Relaxed structures from a DFT study of an N dangling bond (backed by two Si) near the interface of nitrided SiO2 on Si(110)

They can include metastable forms and reference structures, such as a clean host or a free molecule. Learned potentials proposed many of the starting structures, and made any amorphous part.

A periodic cell (H3N8O68Si155, charge -1), relaxed in HSE06:
234
Lattice="10.8886 0 0 0 11.5491 0 -0.726 -0.4287 31.4864" pbc="T T T"
N 3.834 2.279 0.124
Si 1.338 7.778 0.56
Si 2.524 5.639 0.695
Si 7.702 1.8 0.871
Si 2.813 9.546 0.895
Si 6.52 11.357 0.949
Si 2.507 1.932 1.034
Si 8.01 5.55 0.985
Si 6.713 7.521 0.966
Si 1.32 11.412 0.951
Si 1.107 3.817 1.068
Si 6.508 3.77 1.114
Si 7.976 9.495 1.084
Si 10.804 7.641 2.625
Si 9.311 1.796 2.685
Si 3.822 5.715 2.738
Si 5.085 3.73 2.929
Si 10.627 3.748 2.92
Si 9.399 5.732 2.85
Si 5.302 7.542 2.859
Si 3.967 9.479 2.909
Si 9.401 9.533 2.926
Si 5.197 11.448 2.892
Si 10.77 11.463 2.85
Si 3.762 1.777 3.006
Si 7.973 1.823 4.663
Si 6.599 3.759 4.735
Si 2.49 5.678 4.689
Si 1.149 7.603 4.667
Si 1.152 3.728 4.795
Si 7.984 5.687 4.751
Si 6.627 7.589 4.787
Si 2.515 9.507 4.758
Si 7.985 9.517 4.806
Si 1.153 11.439 4.821
Si 6.626 11.45 4.756
Si 2.494 1.801 4.93
Si 9.314 1.824 6.626
Si 3.875 5.666 6.619
Si 10.678 7.596 6.623
Si 10.679 3.746 6.697
Si 5.262 3.752 6.678
Si 9.324 5.668 6.685
Si 5.237 7.592 6.68
Si 3.883 9.52 6.677
Si 9.315 9.513 6.732
Si 5.257 11.439 6.69
Si 10.664 11.437 6.711
Si 3.908 1.822 6.775
Si 1.157 -0.102 8.617
Si 6.601 -0.111 8.626
Si 7.96 1.818 8.567
Si 1.162 3.74 8.602
Si 6.605 3.749 8.601
Si 2.518 5.668 8.554
Si 7.965 5.673 8.611
Si 1.155 7.593 8.558
Si 6.591 7.588 8.607
Si 2.514 9.521 8.591
Si 7.953 9.51 8.645
Si 2.526 1.818 8.669
Si -0.203 -0.109 10.534
Si 9.325 1.814 10.493
Si -0.2 3.74 10.512
Si 5.234 3.746 10.51
Si 3.867 5.667 10.485
Si 9.329 5.67 10.534
Si -0.197 7.595 10.506
Si 5.225 7.593 10.515
Si 3.867 9.517 10.518
Si 5.235 -0.112 10.557
Si 3.881 1.816 10.584
Si 9.324 9.515 10.558
Si 7.951 1.806 12.407
Si 1.155 3.732 12.43
Si 6.603 3.735 12.414
Si 2.51 5.669 12.408
Si 1.151 7.596 12.443
Si 6.593 7.6 12.428
Si 2.519 9.522 12.446
Si 1.154 -0.108 12.457
Si 6.596 -0.112 12.488
Si 2.523 1.804 12.505
Si 7.95 5.676 12.451
Si 7.961 9.515 12.485
Si 9.279 1.786 14.34
Si -0.277 3.725 14.288
Si 5.222 3.719 14.309
Si 3.912 5.666 14.295
Si 5.25 7.613 14.349
Si -0.222 -0.11 14.363
Si 3.878 1.786 14.444
Si 9.302 5.672 14.383
Si -0.216 7.597 14.377
Si 3.904 9.546 14.353
Si 9.321 9.523 14.414
Si 5.288 -0.114 14.466
Si 1.105 3.739 16.144
Si 2.486 5.629 16.139
Si 6.576 3.702 16.2
Si 1.264 7.616 16.209
Si 6.674 7.639 16.227
Si 2.533 9.577 16.247
Si 1.069 -0.125 16.324
Si 2.41 1.817 16.307
Si 7.936 1.797 16.279
Si 7.906 5.651 16.294
Si 8.065 9.524 16.416
Si 6.603 -0.16 16.472
Si 3.912 5.642 17.954
Si 5.2 7.571 17.998
Si 5.211 3.716 18.083
Si -0.177 3.784 18.069
Si 9.425 5.717 18.069
Si -0.003 7.513 18.143
Si 3.726 1.786 18.239
Si 9.309 1.882 18.173
Si 3.774 9.39 18.231
Si -0.273 -0.054 18.303
Si 5.065 -0.093 18.342
Si 9.473 9.389 18.371
O 0.907 3.978 19.307
O 6.306 4.014 19.311
H 8.446 1.948 19.385
O 3.186 5.828 19.42
O 2.735 8.912 19.434
O 5.902 7.477 19.477
O 0.688 0.26 19.6
O 9.055 5.942 19.685
O 8.611 9.044 19.738
N 0.64 7.1 19.757
O 5.598 0.404 19.874
N 3.135 1.414 19.894
Si 1.841 8.079 20.526
Si 1.635 1.056 20.63
Si 10.265 6.349 20.726
Si 4.588 1.291 20.837
Si 1.018 3.925 20.929
Si 5.969 4.041 20.903
Si 3.423 5.689 21.018
O 4.92 2.849 21.104
Si 5.89 7.142 21.05
O 0.88 2.351 21.279
N 5.165 5.553 21.316
Si 8.52 8.474 21.261
O 2.481 4.439 21.439
O 1.094 9.243 21.379
O 7.404 7.332 21.498
N -0.252 4.896 21.597
O 7.295 3.562 21.709
N 2.813 7.172 21.677
O 9.812 7.585 21.681
O 1.973 0.114 21.882
O 5.127 8.299 21.892
O 8.265 9.781 22.148
O 4.646 0.668 22.316
O 8.219 0.919 22.326
Si 1.688 10.222 22.512
Si 7.777 2.432 22.797
Si 3.787 8.129 22.78
O 3.061 9.545 23.035
Si 8.023 11.034 23.118
Si 9.978 4.522 23.166
O 9.147 3.116 23.352
O 8.946 5.669 23.64
Si 5.486 0.755 23.702
O 6.455 2.103 23.738
O 0.65 10.413 23.695
O 6.517 11.049 23.719
O 0.439 4.49 24.065
O 4.203 7.57 24.241
O 9.043 10.854 24.342
O 6.713 6.832 24.522
O 4.391 0.653 24.893
Si -0.359 10.611 24.913
Si 8.125 6.155 24.956
Si 5.298 6.985 25.294
O 0.747 6.806 25.429
Si 0.89 5.173 25.455
O 0.024 0.393 25.747
O 4.772 5.538 25.713
O 9.01 7.289 25.681
O 2.361 4.632 25.841
H 7.853 5.017 25.841
O -0.245 9.287 25.837
Si -0.409 7.712 26.174
Si 4.097 -0.077 26.32
O 5.002 10.159 26.341
O -0.262 4.714 26.491
Si 3.786 4.699 26.649
O 5.526 7.761 26.702
O 2.586 10.983 26.699
O 4.6 3.317 26.873
Si -0.445 0.773 27.252
O 8.965 0.114 27.39
O 4.589 0.86 27.514
O -0.475 2.351 27.514
Si 5.612 9.183 27.462
O 7.139 9.655 27.697
O -0.328 7.459 27.765
Si -0.201 3.898 27.872
Si 4.765 2.318 28.147
O 3.519 5.36 28.1
Si 1.892 10.696 28.161
O 0.613 0.117 28.284
O 1.453 9.159 28.414
Si 8.2 10.648 28.39
O 1.254 4.125 28.502
O 9.595 4.53 28.879
O 4.787 9.191 28.873
O 6.156 2.235 28.963
Si 0.652 7.86 28.989
O 9.335 9.721 29.057
O 3.612 2.773 29.15
Si 2.294 5.185 29.162
O 1.681 6.667 29.262
O 2.958 11.013 29.332
O 7.457 0.005 29.492
O 8.529 2.436 29.812
Si 7.214 1.531 29.988
Si 3.983 9.995 30.062
Si 9.116 3.86 30.27
N -0.126 8.024 30.532
Si 9.681 9.361 30.59
Si 3.552 3.148 30.741
N 2.645 4.664 30.743
O 5.021 10.806 30.982
O 8.115 4.856 31.052
O 3.115 9.049 31.062
O -0.511 3.495 31.178
O 5.057 3.646 31.162
H 5.134 7.13 31.232
O -0.524 10.679 31.243
O 8.291 8.991 31.299

A periodic cell (H3N8O68Si155, charge -1), relaxed in HSE06:
234
Lattice="10.8886 0 0 0 11.5491 0 -0.726 -0.4287 31.4864" pbc="T T T"
O 5.14 3.337 0.104
N 2.359 2.975 0.203
Si 1.287 7.904 0.558
Si 1.148 4.16 0.674
Si 2.573 5.923 0.659
Si 7.735 1.759 0.905
Si 7.807 5.479 0.865
Si 6.623 7.503 0.935
Si 2.814 9.579 0.897
Si 1.266 11.321 1.021
Si 6.544 11.319 0.95
Si 7.946 9.435 1.059
Si 6.357 3.613 1.177
Si 2.077 1.865 1.548
Si 9.399 1.706 2.645
Si 0.101 3.444 2.609
Si 10.717 7.503 2.558
Si 9.403 5.464 2.673
Si 3.822 5.727 2.741
Si 5.296 7.541 2.873
Si 9.348 9.395 2.92
Si 3.96 9.471 2.91
Si 10.719 11.294 2.883
Si 5.278 11.384 2.911
Si 3.892 1.719 2.98
Si 5.1 3.743 3.066
Si 8.032 1.8 4.629
Si 8.04 5.634 4.644
Si 1.113 7.546 4.604
Si 1.212 3.663 4.672
Si 2.486 5.65 4.675
Si 2.496 9.452 4.742
Si 6.652 3.73 4.804
Si 6.644 7.515 4.783
Si 7.993 9.436 4.822
Si 1.165 11.397 4.806
Si 6.699 11.402 4.761
Si 2.55 1.742 4.862
Si 9.346 1.792 6.605
Si 10.719 3.709 6.594
Si 3.886 5.623 6.604
Si 9.345 5.623 6.613
Si 10.698 7.549 6.599
Si 3.901 9.469 6.649
Si 3.931 1.765 6.745
Si 5.276 3.708 6.702
Si 5.252 7.539 6.67
Si 9.347 9.466 6.728
Si 5.288 11.391 6.671
Si 10.686 11.401 6.703
Si 7.98 1.786 8.544
Si 1.178 3.702 8.537
Si 2.536 5.628 8.537
Si 1.18 7.556 8.534
Si 2.546 1.78 8.639
Si 6.625 3.716 8.609
Si 7.994 5.634 8.561
Si 6.615 7.548 8.589
Si 2.538 9.485 8.572
Si 7.977 9.472 8.633
Si 1.176 11.409 8.607
Si 6.625 11.4 8.611
Si -0.185 -0.138 10.523
Si 5.255 -0.14 10.541
Si 9.345 1.786 10.473
Si -0.178 3.709 10.465
Si 5.253 3.718 10.512
Si 3.885 5.638 10.471
Si 9.35 5.64 10.496
Si -0.175 7.565 10.483
Si 5.248 7.561 10.5
Si 3.89 9.487 10.501
Si 9.345 9.485 10.546
Si 3.898 1.788 10.562
Si 1.173 -0.13 12.447
Si 7.971 1.785 12.392
Si 1.172 3.711 12.398
Si 6.623 3.715 12.411
Si 2.529 5.648 12.395
Si 7.975 5.653 12.424
Si 1.169 7.575 12.426
Si 6.612 7.576 12.417
Si 2.54 9.5 12.431
Si 6.614 -0.132 12.477
Si 2.542 1.784 12.488
Si 7.98 9.494 12.474
Si 9.298 1.771 14.327
Si -0.255 3.71 14.267
Si 5.242 3.705 14.305
Si 3.929 5.652 14.285
Si 5.271 7.598 14.344
Si 3.923 9.531 14.343
Si -0.202 -0.124 14.355
Si 3.896 1.773 14.432
Si 9.322 5.657 14.362
Si -0.197 7.584 14.363
Si 9.337 9.51 14.407
Si 5.306 -0.127 14.459
Si 1.125 3.73 16.13
Si 2.505 5.623 16.131
Si 6.597 3.694 16.196
Si 1.281 7.61 16.198
Si 6.689 7.63 16.231
Si 2.55 9.571 16.238
Si 1.089 -0.13 16.317
Si 2.436 1.81 16.305
Si 7.955 1.787 16.27
Si 7.928 5.643 16.279
Si 8.08 9.517 16.412
Si 6.616 -0.167 16.474
Si 3.928 5.642 17.951
Si 5.209 7.576 18.004
Si 5.234 3.72 18.079
Si -0.159 3.782 18.057
Si 9.446 5.719 18.057
Si 0.014 7.519 18.134
Si 3.751 1.789 18.246
Si 9.33 1.88 18.163
Si 3.781 9.393 18.23
Si -0.248 -0.054 18.299
Si 5.081 -0.097 18.359
Si 9.488 9.393 18.367
O 0.925 3.966 19.299
O 6.328 4.029 19.307
H 8.466 1.947 19.375
O 3.197 5.823 19.416
O 2.748 8.921 19.444
O 5.882 7.509 19.5
O 0.712 0.257 19.599
O 9.065 5.956 19.67
O 8.627 9.062 19.741
N 0.654 7.112 19.754
O 5.602 0.384 19.905
N 3.157 1.43 19.904
Si 1.853 8.085 20.532
Si 1.657 1.055 20.631
Si 10.274 6.361 20.712
Si 4.604 1.296 20.858
Si 1.03 3.921 20.92
Si 5.993 4.055 20.898
Si 3.435 5.686 21.013
O 4.958 2.853 21.104
Si 5.892 7.153 21.068
O 0.895 2.347 21.283
N 5.177 5.556 21.317
Si 8.528 8.489 21.261
O 2.492 4.436 21.435
O 1.111 9.238 21.406
O 7.412 7.347 21.497
N -0.243 4.902 21.576
O 7.324 3.594 21.708
N 2.823 7.167 21.679
O 9.818 7.593 21.675
O 2.017 0.102 21.872
O 5.138 8.286 21.951
O 8.266 9.793 22.158
O 8.22 0.944 22.308
O 4.653 0.71 22.359
Si 1.712 10.225 22.53
Si 7.805 2.461 22.79
Si 3.784 8.099 22.813
Si 9.997 4.546 23.149
O 3.062 9.518 23.083
Si 8.028 11.063 23.11
O 9.183 3.131 23.345
O 8.955 5.68 23.639
Si 5.512 0.81 23.733
O 6.493 2.149 23.749
O 0.677 10.476 23.707
O 6.53 11.091 23.737
O 0.474 4.548 24.031
O 4.181 7.489 24.266
O 9.06 10.91 24.328
O 6.711 6.817 24.555
Si -0.349 10.675 24.912
O 4.452 0.758 24.965
Si 8.146 6.17 24.962
Si 5.296 6.955 25.329
Si 0.905 5.247 25.417
O 0.768 6.88 25.404
O 9.024 7.331 25.654
O 0.015 0.455 25.761
O 2.362 4.694 25.842
O 4.83 5.489 25.802
O -0.249 9.348 25.83
H 7.904 5.039 25.863
Si -0.401 7.771 26.152
O 4.943 10.198 26.349
Si 4.115 0.013 26.376
O -0.265 4.797 26.429
Si 3.751 4.724 26.703
O 5.499 7.796 26.706
O 2.579 11.147 26.735
O 4.406 3.305 27.102
Si -0.463 0.872 27.254
O 8.941 0.223 27.391
O -0.459 2.456 27.495
Si 5.588 9.229 27.455
O 4.634 0.873 27.629
O -0.32 7.524 27.747
O 7.118 9.722 27.658
Si -0.279 4.023 27.829
O 3.473 5.451 28.11
Si 1.867 10.827 28.18
O 0.59 0.247 28.311
Si 4.566 2.297 28.372
O 1.397 9.297 28.38
Si 8.148 10.747 28.362
O 1.114 4.35 28.576
O 9.357 4.608 28.666
O 4.778 9.257 28.878
Si 0.632 7.991 28.971
O 9.282 9.844 29.063
O 5.925 2.361 29.25
Si 2.25 5.365 29.162
O 3.287 2.542 29.344
O 1.733 6.87 29.256
O 7.328 0.104 29.409
O 2.929 11.084 29.374
O 8.438 2.494 29.765
Si 7.135 1.584 30.044
Si 8.893 4.006 30.093
Si 3.962 10.042 30.07
N -0.155 8.117 30.503
Si 9.635 9.435 30.582
N 2.705 4.854 30.715
Si 3.009 3.144 30.848
O 7.771 4.889 30.833
O -0.686 3.937 31
O 3.096 9.077 31.047
O 4.959 10.883 31.015
H 4.992 7.169 31.24
O 8.257 8.999 31.27
O -0.57 10.735 31.274

A periodic cell (H7N16O136Si310, charge +1), relaxed in HSE06:
469
Lattice="10.8886 11.5491 0 -10.8886 11.5491 0 -0.726 -0.4287 31.4864" pbc="T T T"
O -5.688 14.95 0.084
N 2.472 2.929 0.181
Si 1.316 7.927 0.545
Si 1.285 19.293 0.514
Si 2.593 5.907 0.69
Si 2.499 17.174 0.661
Si 1.223 4.053 0.773
Si -2.934 5.515 0.908
Si -4.216 7.492 0.942
Si 6.626 7.505 0.92
Si -8.058 9.455 0.892
Si 2.816 9.642 0.893
Si -4.348 11.324 0.95
Si 6.53 11.339 0.918
Si -3.145 13.311 0.892
Si 7.742 13.317 0.861
Si -3.042 17.038 0.877
Si -2.931 9.449 1.049
Si 7.938 9.444 1.026
Si -9.691 11.212 1.002
Si 1.235 11.419 1.014
Si 2.348 13.482 1.079
Si 1.017 15.405 1.066
Si -8.428 13.153 1.229
Si -4.483 15.178 1.18
Si 6.503 15.247 1.173
Si -1.534 1.755 2.647
Si -0.088 7.62 2.589
Si -0.152 19.113 2.584
Si -0.07 3.621 2.743
Si -1.403 5.622 2.696
Si -1.579 13.322 2.722
Si 3.802 17.237 2.72
Si 3.836 5.747 2.766
Si -5.595 7.507 2.847
Si -1.623 17.219 2.78
Si 5.302 7.568 2.868
Si -6.931 9.441 2.919
Si -1.524 9.485 2.909
Si 3.957 9.498 2.907
Si -5.607 11.346 2.922
Si -0.163 11.417 2.905
Si 5.222 11.441 2.868
Si 3.787 13.329 2.947
Si -0.308 15.298 2.936
Si -1.555 20.995 2.897
Si -0.189 22.914 2.901
Si -6.947 13.283 3.012
Si 5.103 15.284 2.985
Si -5.759 15.332 3.058
Si 1.142 7.592 4.647
Si 8.016 13.359 4.644
Si 1.111 19.102 4.634
Si 1.193 3.7 4.729
Si -2.819 5.627 4.662
Si 2.493 5.675 4.695
Si -4.226 7.521 4.749
Si 6.647 11.446 4.736
Si -2.912 13.345 4.696
Si 2.485 17.203 4.68
Si 6.611 7.578 4.803
Si -8.388 9.448 4.755
Si -2.889 9.459 4.812
Si 2.513 9.495 4.758
Si 7.973 9.492 4.808
Si -9.726 11.387 4.816
Si -4.225 11.4 4.805
Si 1.151 11.42 4.838
Si -4.265 15.29 4.844
Si 1.135 15.27 4.79
Si 6.641 15.285 4.756
Si -2.916 17.23 4.762
Si -8.379 13.304 4.862
Si 2.486 13.342 4.867
Si -1.554 1.801 6.616
Si -0.181 3.714 6.645
Si -1.536 5.638 6.641
Si 3.875 5.65 6.631
Si -0.193 7.572 6.618
Si -1.567 13.35 6.65
Si 3.881 17.188 6.608
Si -0.208 19.121 6.618
Si -5.618 7.54 6.655
Si 5.231 7.577 6.693
Si -6.991 9.463 6.661
Si -1.558 9.482 6.735
Si 3.888 9.509 6.672
Si -5.628 11.394 6.701
Si -0.219 11.415 6.729
Si 5.267 11.43 6.668
Si 10.676 11.413 6.712
Si -6.971 13.33 6.739
Si 3.908 13.357 6.726
Si -5.638 15.279 6.733
Si -0.207 15.275 6.704
Si 5.277 15.281 6.678
Si -1.561 17.199 6.685
Si -1.566 21.04 6.721
Si 2.529 17.195 8.547
Si 1.176 3.717 8.57
Si -2.902 5.645 8.578
Si 2.523 5.649 8.56
Si -4.279 7.557 8.594
Si 1.169 7.576 8.555
Si 6.598 7.571 8.611
Si -8.356 9.485 8.583
Si -2.925 9.484 8.642
Si 2.525 9.506 8.591
Si 7.96 9.494 8.635
Si -9.714 11.413 8.611
Si -4.281 11.409 8.635
Si 1.167 11.429 8.626
Si 6.609 11.424 8.61
Si -8.356 13.339 8.639
Si -2.929 13.343 8.582
Si 2.537 13.349 8.64
Si 7.972 13.348 8.555
Si -4.278 15.276 8.635
Si 1.171 15.271 8.602
Si 6.618 15.278 8.598
Si -2.921 17.203 8.612
Si 1.164 19.117 8.551
Si -1.548 1.795 10.48
Si -0.187 3.72 10.486
Si -1.545 5.651 10.51
Si 3.877 5.652 10.49
Si -5.647 7.568 10.505
Si -0.187 7.579 10.499
Si 5.234 7.578 10.52
Si -7.007 9.492 10.513
Si 3.879 9.503 10.516
Si -11.081 11.418 10.526
Si -0.195 11.424 10.539
Si 5.246 11.422 10.545
Si -1.555 13.345 10.502
Si -5.651 15.277 10.533
Si -0.193 15.271 10.512
Si 5.246 15.277 10.505
Si -1.553 17.201 10.532
Si 3.878 17.198 10.479
Si -0.19 19.125 10.5
Si -1.556 21.046 10.549
Si -1.554 9.498 10.556
Si -5.646 11.414 10.563
Si -6.998 13.344 10.565
Si 3.892 13.349 10.561
Si 1.167 3.718 12.411
Si -2.923 5.66 12.433
Si 2.519 5.657 12.409
Si -4.281 7.584 12.418
Si 1.161 7.585 12.438
Si 6.604 7.587 12.432
Si -8.359 9.504 12.44
Si 2.53 9.509 12.444
Si -9.722 11.424 12.449
Si -2.931 13.34 12.414
Si 7.965 13.341 12.395
Si -4.276 15.27 12.428
Si 1.165 15.267 12.428
Si 6.616 15.27 12.405
Si 2.519 17.204 12.402
Si 1.16 19.13 12.437
Si -2.918 9.502 12.482
Si 7.972 9.502 12.478
Si -4.283 11.423 12.493
Si 1.166 11.428 12.458
Si 6.61 11.425 12.476
Si -8.358 13.338 12.489
Si 2.533 13.34 12.488
Si -2.929 17.21 12.453
Si -1.595 1.776 14.328
Si -0.263 3.715 14.274
Si 3.923 5.658 14.296
Si -5.626 7.603 14.339
Si -6.973 9.535 14.348
Si 3.919 9.538 14.348
Si -1.599 13.324 14.344
Si -5.66 15.258 14.317
Si -0.267 15.262 14.288
Si 5.232 15.259 14.297
Si 3.923 17.206 14.287
Si -1.572 5.661 14.368
Si -0.207 7.59 14.37
Si 5.263 7.604 14.355
Si -1.559 9.516 14.413
Si -11.099 11.428 14.355
Si -0.212 11.43 14.363
Si -7.003 13.324 14.434
Si 3.891 13.326 14.427
Si -1.575 17.21 14.383
Si -0.206 19.136 14.373
Si -1.556 21.062 14.408
Si -5.594 11.426 14.47
Si 5.3 11.427 14.453
Si 1.12 3.733 16.133
Si 2.497 5.626 16.137
Si 1.12 15.281 16.141
Si 2.497 17.173 16.131
Si -4.204 7.634 16.218
Si 1.277 7.614 16.198
Si 6.687 7.631 16.236
Si -8.346 9.571 16.241
Si 2.543 9.575 16.239
Si -4.3 15.242 16.204
Si 6.59 15.246 16.185
Si 1.275 19.159 16.204
Si -2.972 5.647 16.278
Si -9.809 11.419 16.316
Si 1.081 11.421 16.322
Si -2.943 13.337 16.284
Si 7.948 13.341 16.265
Si -8.465 13.36 16.305
Si 2.424 13.36 16.295
Si -2.972 17.191 16.293
Si -2.817 9.522 16.414
Si 8.077 9.518 16.411
Si -4.282 11.385 16.483
Si 6.617 11.384 16.458
Si 3.923 17.191 17.946
Si 3.926 5.643 17.954
Si -5.681 7.572 17.99
Si 5.209 7.576 18.007
Si -0.17 3.785 18.055
Si -1.451 5.722 18.054
Si 0.007 7.521 18.131
Si -5.665 15.266 18.086
Si -0.163 15.326 18.068
Si 5.224 15.267 18.068
Si -1.45 17.259 18.069
Si 0.006 19.059 18.14
Si -1.571 1.882 18.16
Si -7.108 9.391 18.231
Si 3.784 9.394 18.224
Si -7.149 13.338 18.246
Si 3.745 13.335 18.226
Si -1.565 13.427 18.176
Si -0.265 -0.055 18.295
Si -0.255 11.494 18.307
Si 5.081 11.454 18.328
Si -1.406 9.395 18.369
Si -5.82 11.453 18.365
Si -1.403 20.938 18.369
O 0.917 3.982 19.29
O 0.922 15.516 19.306
O -4.571 15.571 19.311
O 6.322 15.572 19.29
H -2.441 1.948 19.367
O 3.194 5.827 19.416
O -8.152 8.914 19.43
O 2.753 8.916 19.433
H -2.431 13.494 19.386
O 3.196 17.373 19.411
O -4.972 7.482 19.465
O 5.879 7.51 19.502
O -10.189 11.813 19.586
O 0.711 11.804 19.601
O -1.823 5.957 19.667
N 0.652 7.112 19.744
O -2.269 9.06 19.737
O -1.823 17.484 19.684
O -2.262 20.594 19.737
N 0.648 18.649 19.755
O -5.302 11.939 19.906
O 5.623 11.953 19.855
N -7.749 12.981 19.899
N 3.16 12.966 19.882
Si 1.855 8.082 20.521
Si 1.846 19.63 20.524
Si -9.254 12.617 20.621
Si 1.665 12.599 20.627
Si -0.615 6.367 20.708
Si -0.613 17.893 20.723
Si 4.617 12.843 20.818
Si 1.024 3.932 20.912
Si -6.305 12.849 20.857
Si 1.038 15.465 20.927
Si -4.907 15.6 20.904
Si 5.992 15.599 20.884
Si 3.432 5.686 21.013
Si -4.984 7.143 21.037
Si 3.438 17.239 21.009
Si 5.89 7.153 21.071
O -5.95 14.404 21.108
O 4.953 14.399 21.092
O 0.872 2.36 21.267
N -5.708 5.555 21.304
Si -2.365 8.483 21.256
O 0.911 13.891 21.285
N -5.716 17.106 21.319
Si -2.352 20.027 21.26
O 2.488 4.436 21.431
O 1.113 9.242 21.384
O 2.498 15.99 21.437
O 1.101 20.791 21.387
O -3.471 7.329 21.489
O -3.479 18.897 21.502
N -0.243 4.913 21.576
N -0.235 16.438 21.594
O -3.56 3.583 21.683
N 2.818 7.167 21.675
O -1.067 7.6 21.67
O -3.581 15.129 21.716
N 2.827 18.724 21.67
O -1.068 19.127 21.682
O -5.742 8.3 21.885
O 2.027 11.649 21.871
O -8.916 11.674 21.873
O 5.134 8.286 21.953
O -2.643 9.781 22.155
O 8.301 9.789 22.154
O 4.683 12.22 22.3
O -2.69 12.476 22.316
O 8.25 12.487 22.306
O -6.264 12.255 22.355
Si -9.181 10.232 22.504
Si 1.708 10.221 22.515
Si -3.078 2.455 22.769
Si -7.087 8.137 22.763
Si 3.776 8.099 22.808
Si -3.106 13.993 22.795
O -7.802 9.56 23.017
Si -0.894 4.549 23.142
O 3.048 9.512 23.09
Si -2.887 11.044 23.109
Si 8.058 11.056 23.102
Si -0.901 16.065 23.155
O -1.715 3.14 23.341
O -1.726 14.658 23.351
O -1.92 5.694 23.641
O -1.935 17.209 23.635
O -10.19 10.431 23.715
O 0.649 10.457 23.676
O -4.386 11.072 23.733
O 6.556 11.076 23.72
Si -5.401 12.341 23.725
Si 5.53 12.334 23.674
O 6.491 13.682 23.715
O -4.42 13.679 23.755
O 0.469 4.529 24.035
O 0.444 16.041 24.072
O -6.68 7.586 24.235
O 4.175 7.488 24.264
O -1.859 10.877 24.334
O 9.079 10.898 24.333
O -4.16 6.875 24.533
O -4.179 18.353 24.537
Si -2.753 6.175 24.949
Si -0.369 10.643 24.883
O 4.441 12.259 24.88
Si -2.745 17.709 24.948
Si -0.331 22.194 24.906
O -6.468 12.273 24.959
Si 5.296 6.94 25.306
Si -5.583 7.016 25.284
Si 0.897 5.215 25.421
O 0.762 6.845 25.426
Si 0.908 16.761 25.431
O 0.772 18.394 25.393
O -1.865 18.874 25.637
O -6.09 5.561 25.715
O -1.869 7.301 25.695
O 0.008 11.967 25.739
O 0.045 0.423 25.763
H -3.035 5.035 25.828
O 4.824 5.476 25.78
O -0.244 9.324 25.818
O 2.376 16.209 25.837
O -0.233 20.875 25.847
O 2.354 4.673 25.866
H -2.984 16.59 25.868
Si -0.396 19.292 26.131
Si -0.403 7.753 26.154
O 4.913 10.129 26.294
Si 4.145 11.528 26.291
O -0.259 4.737 26.446
O -5.879 10.208 26.369
Si -6.785 11.518 26.36
O -0.237 16.349 26.501
Si 3.808 16.259 26.623
Si 3.757 4.72 26.692
O -5.391 7.789 26.707
O 5.516 7.753 26.706
O -8.297 11.018 26.736
O 2.606 11.176 26.708
O 4.639 14.878 26.843
O -6.463 14.854 27.089
Si -0.479 12.386 27.219
Si -0.427 0.81 27.258
Si 5.583 9.198 27.416
O -1.957 11.73 27.379
O 8.964 11.736 27.402
Si -5.277 9.205 27.464
O 4.775 12.399 27.49
O -0.536 13.966 27.456
O -0.378 2.388 27.551
O 7.099 9.724 27.639
O -6.329 12.403 27.624
O -3.742 9.654 27.696
O -0.319 19.02 27.727
Si -0.23 3.966 27.84
O -0.303 7.528 27.757
Si -0.209 15.489 27.846
O 3.499 5.444 28.116
Si 1.882 10.838 28.13
Si 4.87 13.878 28.095
O 3.537 16.881 28.099
Si -9.013 10.707 28.175
Si 8.18 10.684 28.345
O -10.3 11.661 28.31
O 0.6 11.796 28.283
Si -6.323 13.832 28.335
O -9.418 9.161 28.421
O 1.433 9.308 28.38
Si -2.73 10.711 28.361
O 1.255 15.653 28.492
O 1.153 4.338 28.592
O -1.452 4.541 28.733
O 4.77 9.24 28.849
O -6.089 9.237 28.897
O -1.272 16.113 28.895
Si 0.653 19.407 28.949
Si 0.653 8.006 28.961
O 6.237 13.878 28.971
O -1.594 21.273 29.014
Si 2.264 5.382 29.149
O -1.57 9.839 29.065
O 3.666 14.253 29.088
Si 2.284 16.737 29.118
O -4.979 13.858 29.236
O 1.682 18.215 29.246
O 1.751 6.884 29.273
O 2.959 11.111 29.326
O -7.583 14.113 29.333
O -7.985 11.025 29.396
O -3.557 11.608 29.421
O 7.446 11.567 29.48
O -2.479 14.025 29.691
O -2.267 2.4 29.877
Si 3.98 10.047 30.027
Si -3.754 13.103 30.009
Si 7.258 13.093 29.983
Si -6.925 10.003 30.073
Si -1.885 3.938 30.157
Si -1.843 15.404 30.223
N -0.132 8.129 30.508
H 2.702 12.538 30.531
N -0.148 19.555 30.489
Si -1.261 20.863 30.53
Si -1.251 9.428 30.581
Si 3.439 14.656 30.633
N 2.698 4.876 30.729
N 2.629 16.189 30.707
Si -7.797 14.752 30.807
O -3.004 4.841 30.883
O 3.091 9.137 31.043
O -5.977 10.879 31.047
O 4.985 10.892 30.964
O -2.886 16.385 30.977
O -0.602 3.875 31.115
O -7.775 9.016 31.06
H -5.785 7.084 31.201
H 4.999 7.152 31.223
N 2.628 13.294 31.205
O -0.651 14.979 31.208
O -2.64 20.472 31.242
O -0.585 22.171 31.245
O -2.634 8.976 31.254
O -0.609 10.733 31.302
O 4.878 14.914 31.298
